Relaxed structures: Fm-3m Ir(111) on Fm-3m ZrB12(111)

4 cells of Ir(111) on 1 of ZrB12(111), with [1-10] along [10-1]; the film is strained by −3.6% and −3.6% in the plane and +2.0% along its normal. The learned potential PET-MAD placed the film on the substrate, for up to three pairs of terminations. DFT then relaxed up to 6 Å on each side of the interface, with the rest of the substrate held and the rest of the film rigid, and the same atoms of each slab alone.

The interface (B36Ir24Zr3), relaxed in r2SCAN+rVV10:
63
Lattice="5.2242 0 0 -2.6121 4.5243 0 0 0 38.4" pbc="T T F"
B 2.616 0.589 6.991
B 1.813 1.976 6.992
B 3.416 1.977 6.985
Zr 5.219 0.005 7.778
B -0.868 2.517 8.235
B 0.866 2.521 8.233
B -0.001 4.021 8.233
B 1.722 0.024 9.69
B 3.497 0.024 9.692
B 0.879 1.484 9.689
B 4.338 1.484 9.692
B 1.768 3.019 9.691
B 3.453 3.02 9.691
B 0 1.993 11.14
B -0.886 3.528 11.14
B 0.886 3.528 11.141
Zr 2.612 1.508 11.821
B 0 1.023 12.507
B -1.726 4.013 12.507
B 1.726 4.013 12.507
B 1.772 0 13.954
B 3.452 0 13.954
B -0.886 1.535 13.954
B 0.886 1.535 13.954
B -1.726 2.989 13.954
B 1.726 2.989 13.954
B 0.878 0.513 15.398
B 4.334 0.514 15.403
B 2.607 3.508 15.398
Zr 0.01 3.01 16.281
B 1.728 1.005 16.773
B 3.489 1.002 16.771
B 2.606 2.526 16.772
B -0.853 1.514 18.223
B 0.85 1.514 18.223
B -1.728 3.033 18.22
B 1.726 3.031 18.223
B -0.879 4.504 18.219
B 0.874 4.506 18.223
Ir 5.215 0.005 19.558
Ir 2.608 0.003 20.309
Ir 1.305 2.262 20.312
Ir 3.913 2.264 20.309
Ir 0.004 1.494 22.539
Ir -1.313 3.774 22.545
Ir 1.32 3.774 22.539
Ir 2.613 1.508 22.556
Ir 1.306 0.754 24.796
Ir 3.921 0.752 24.789
Ir 0.003 3.014 24.793
Ir 2.612 3.017 24.796
Ir -1.305 2.261 27.047
Ir 1.307 2.261 27.047
Ir -2.611 4.523 27.047
Ir 0.001 4.523 27.047
Ir 0.005 1.506 29.285
Ir 2.617 1.506 29.285
Ir -1.301 3.768 29.285
Ir 1.311 3.768 29.285
Ir 1.311 0.752 31.503
Ir 3.923 0.752 31.503
Ir 0.005 3.014 31.503
Ir 2.617 3.014 31.503

The strained slab of Fm-3m Ir(111) alone (Ir24), relaxed in r2SCAN+rVV10:
24
Lattice="5.2242 0 0 -2.6121 4.5243 0 0 0 25.6" pbc="T T F"
Ir 2.602 0.005 7.208
Ir 5.214 0.005 7.208
Ir 1.296 2.267 7.208
Ir 3.908 2.267 7.208
Ir 0.002 1.505 9.425
Ir 2.615 1.505 9.425
Ir -1.304 3.767 9.425
Ir 1.309 3.767 9.425
Ir 1.315 0.747 11.673
Ir 3.927 0.747 11.673
Ir 0.009 3.01 11.673
Ir 2.621 3.01 11.673
Ir 2.61 0 13.93
Ir 5.222 0 13.93
Ir 1.303 2.262 13.93
Ir 3.916 2.262 13.93
Ir 0.001 1.507 16.168
Ir 2.613 1.507 16.168
Ir -1.305 3.769 16.168
Ir 1.307 3.769 16.168
Ir 1.308 0.753 18.386
Ir 3.92 0.753 18.386
Ir 0.001 3.015 18.386
Ir 2.614 3.015 18.386

The interface (B36Ir24Zr3), relaxed in r2SCAN+rVV10:
63
Lattice="5.2242 0 0 -2.6121 4.5243 0 0 0 38.4" pbc="T T F"
B 0.62 1.372 6.905
B -1.135 4.42 6.915
B 4.1 1.421 7.207
B 1.528 2.794 7.196
B 3.256 2.884 7.171
B 0.542 4.482 7.235
B 0.067 1.998 8.514
B -0.846 3.58 8.504
B 0.879 3.52 8.631
Zr 2.563 1.488 9.349
B 0.014 1.029 9.921
B -1.711 4.023 9.917
B 1.744 4.021 9.961
B 1.772 0 11.385
B 3.452 0 11.385
B -0.886 1.535 11.385
B 0.886 1.535 11.385
B -1.726 2.989 11.385
B 1.726 2.989 11.385
B 0.886 0.512 12.832
B 4.338 0.512 12.832
B 2.612 3.501 12.832
Zr 0 3.016 13.518
B 1.733 0.989 14.199
B 3.503 0.992 14.19
B 2.618 2.525 14.199
B -0.842 1.509 15.64
B -1.724 3.041 15.645
B -0.884 4.492 15.641
B 0.884 4.495 15.638
B 0.843 1.504 15.652
B 1.726 3.038 15.653
B 2.604 0.492 17.096
B 1.723 2.019 17.112
B 3.486 2.018 17.097
Zr 2.62 4.508 17.617
B -0.879 2.511 18.473
B 0.871 2.512 18.481
B -0.005 4.027 18.472
Ir -0.029 1.504 20.196
Ir -1.347 3.788 20.169
Ir 1.292 3.791 20.2
Ir 2.583 1.52 20.391
Ir 3.901 0.761 22.54
Ir 2.595 3.026 22.548
Ir 1.287 0.76 22.552
Ir -0.012 3.02 22.556
Ir 2.595 0.006 24.807
Ir 5.206 0.008 24.761
Ir 1.288 2.27 24.817
Ir 3.902 2.272 24.807
Ir -0.017 1.515 27.054
Ir 2.595 1.515 27.054
Ir -1.323 3.777 27.054
Ir 1.289 3.777 27.054
Ir 1.293 0.759 29.292
Ir 3.905 0.759 29.292
Ir -0.013 3.022 29.292
Ir 2.599 3.022 29.292
Ir 2.599 0.006 31.509
Ir 5.211 0.006 31.509
Ir 1.293 2.268 31.509
Ir 3.905 2.268 31.509
